Relaxed surfaces of SiO4Ti12N12 (I-43m)

Miller indices refer to the conventional cell with roughly a = 8.4 Å. A slab's termination, or an adsorbate's site, needn't be the most stable one. Unless it was free, the lattice is the bulk crystal's, which may come from another functional.

A (100) slab (36 N, 12 O, 3 Si and 36 Ti atoms), relaxed in r2SCAN:
87
Lattice="8.341 0 0 0 8.341 0 0 0 25.1578" pbc="T T F"
N 7.256 1.085 7.313
N 1.085 7.256 7.313
N 3.129 0.912 7.373
Ti 1.091 1.091 7.395
N 0.912 3.129 7.373
N 7.429 5.212 7.373
Ti 7.25 7.25 7.395
N 5.212 7.429 7.373
Ti 5.148 1.059 7.534
O 5.151 3.19 7.469
Ti 7.282 3.193 7.534
Ti 1.059 5.148 7.534
O 3.19 5.151 7.469
Ti 3.193 7.282 7.534
Si 4.171 4.171 8.354
N 1.069 1.069 9.332
O 3.215 3.215 9.349
O 5.126 5.126 9.349
N 7.272 7.272 9.332
Ti 7.32 1.021 9.414
Ti 1.021 7.32 9.414
N 5.227 0.986 9.467
Ti 3.134 1.054 9.477
Ti 1.054 3.134 9.477
N 7.355 3.114 9.467
N 0.986 5.227 9.467
Ti 7.287 5.207 9.477
Ti 5.207 7.287 9.477
N 3.114 7.355 9.467
Ti 5.211 1.03 11.547
N 3.193 1.056 11.53
Ti 3.144 3.144 11.549
Ti 7.312 3.13 11.547
N 1.056 3.193 11.53
N 7.285 5.148 11.53
Ti 1.03 5.211 11.547
Ti 5.197 5.197 11.549
Ti 3.13 7.312 11.547
N 5.148 7.285 11.53
O 7.396 0.945 11.609
N 5.227 3.114 11.607
N 3.114 5.227 11.607
O 0.945 7.396 11.609
Si 0 0 12.579
O 0.945 0.945 13.548
O 7.396 7.396 13.548
Ti 3.13 1.03 13.611
N 5.148 1.056 13.627
Ti 1.03 3.13 13.611
N 3.114 3.114 13.551
Ti 5.197 3.144 13.609
N 7.285 3.193 13.627
N 1.056 5.148 13.627
Ti 3.144 5.197 13.609
N 5.227 5.227 13.551
Ti 7.312 5.211 13.611
N 3.193 7.285 13.627
Ti 5.211 7.312 13.611
Ti 1.021 1.021 15.744
N 3.114 0.986 15.691
Ti 5.207 1.054 15.681
N 0.986 3.114 15.691
Ti 7.287 3.134 15.681
Ti 1.054 5.207 15.681
N 7.355 5.227 15.691
Ti 3.134 7.287 15.681
Ti 7.32 7.32 15.744
N 5.227 7.355 15.691
N 7.272 1.069 15.825
O 5.126 3.215 15.809
O 3.215 5.126 15.809
N 1.069 7.272 15.825
Si 4.171 4.171 16.803
Ti 3.193 1.059 17.624
Ti 1.059 3.193 17.624
Ti 7.282 5.148 17.624
Ti 5.148 7.282 17.624
O 3.19 3.19 17.689
O 5.151 5.151 17.689
N 5.212 0.912 17.784
N 1.085 1.085 17.845
Ti 7.25 1.091 17.763
N 7.429 3.129 17.784
N 0.912 5.212 17.784
Ti 1.091 7.25 17.763
N 7.256 7.256 17.845
N 3.129 7.429 17.784

A (310) slab (48 N, 16 O, 4 Si and 48 Ti atoms), relaxed in r2SCAN with the first 51 atoms held:
116
Lattice="8.341 0 0 -4.1705 13.1883 0 0 0 26.5818" pbc="T T F"
Ti 1.028 0.665 11.344
Ti 5.198 0.67 11.341
N 7.283 0.732 11.334
Ti 1.028 7.243 11.312
N 3.112 7.181 11.319
Ti 5.198 7.248 11.309
N -1.058 7.291 11.264
Si 4.171 10.551 11.326
N 3.112 0.622 11.389
N 1.058 2.575 11.948
O 5.124 9.344 11.93
Ti 3.143 2.62 11.991
Ti 7.314 2.623 11.997
N 0.971 9.212 11.996
Ti -1.032 9.251 11.976
N 5.229 2.63 12.059
O 3.217 11.154 12.533
N 3.199 4.606 12.625
Ti 1.032 11.201 12.626
Ti 5.202 4.625 12.664
N -0.971 11.22 12.665
O -0.954 4.672 12.758
N 5.229 0.008 13.232
Ti 3.143 0.018 13.299
Ti 7.314 0.015 13.294
N 1.058 0.063 13.342
Ti 3.139 6.575 13.314
N 5.142 6.614 13.295
O 0.954 6.482 13.361
Ti 1.028 1.973 13.946
N 3.112 2.016 13.901
Ti 5.198 1.967 13.949
N 7.283 1.905 13.956
Si 0 5.275 13.964
N 3.112 8.535 14.027
N -1.058 8.645 13.972
Ti 1.028 8.578 13.982
Ti 5.198 8.583 13.979
N 5.142 3.937 14.633
Ti 3.139 3.976 14.614
O 0.954 4.069 14.567
Ti -1.028 10.536 14.634
N 1.058 10.488 14.586
Ti 3.143 10.533 14.629
N -3.112 10.543 14.696
O -0.954 5.878 15.17
N 3.199 5.945 15.303
Ti 5.202 5.925 15.264
Ti -3.139 12.538 15.302
N 3.199 12.519 15.263
O -0.954 12.585 15.396
N 7.63 2.075 7.487
O 3.181 2.105 7.58
Ti 1.219 2.172 7.715
Ti -1.034 3.888 8.14
O 5.195 3.903 8.134
N 0.976 4.014 8.119
N -1.058 5.961 8.632
Si 4.215 2.663 8.686
Ti 1.109 5.939 8.725
N 3.134 6.082 8.734
Ti 5.149 5.869 8.831
O 5.212 1.518 9.345
Ti 7.285 1.506 9.319
N 5.221 7.793 9.321
N 1.093 7.979 9.332
N 0.954 1.405 9.417
Ti -1.08 7.943 9.41
Ti 3.199 7.899 9.523
O 3.241 3.288 9.946
N -0.979 3.338 10.029
N -0.912 9.887 10.01
Ti 1.073 3.367 10.121
Ti 1.059 9.916 10.186
O 3.192 9.911 10.154
N 1.072 5.328 10.578
Ti -1.025 5.315 10.651
Ti 3.153 5.263 10.683
N 5.233 5.323 10.694
N 0.9 11.846 10.686
O -3.181 11.75 10.791
Ti -1.076 11.762 10.804
Ti -0.998 8.001 15.8
N 0.995 1.292 15.922
Ti 7.279 1.294 15.902
N 5.236 7.935 15.936
Ti 3.076 7.969 15.904
O 5.132 1.192 16.001
N 1.021 8.056 15.989
Ti 5.207 3.279 16.548
Ti 0.98 9.968 16.457
Ti 1.046 3.22 16.598
N 3.12 3.344 16.582
N -1.049 9.794 16.569
Ti -3.095 9.946 16.563
Si 0.01 13.155 16.633
N 7.289 3.193 16.671
N 3.083 9.912 16.663
Ti 3.112 11.959 17.12
N -3.248 11.847 17.248
O 0.985 11.952 17.179
Ti -0.966 5.043 17.279
Ti 3.081 5.203 17.252
N 5.269 5.252 17.278
N 1.044 5.17 17.436
Ti 1.079 0.621 17.747
O 3.211 0.607 17.795
N 7.415 0.597 17.911
Ti 3.204 2.604 18.398
Ti 7.275 2.479 18.517
N 1.11 2.469 18.638
N 5.231 2.679 18.601
Ti 1.066 4.352 19.132
Ti 5.228 4.505 19.054
N -1.019 4.498 19.212
N 3.159 4.495 19.207
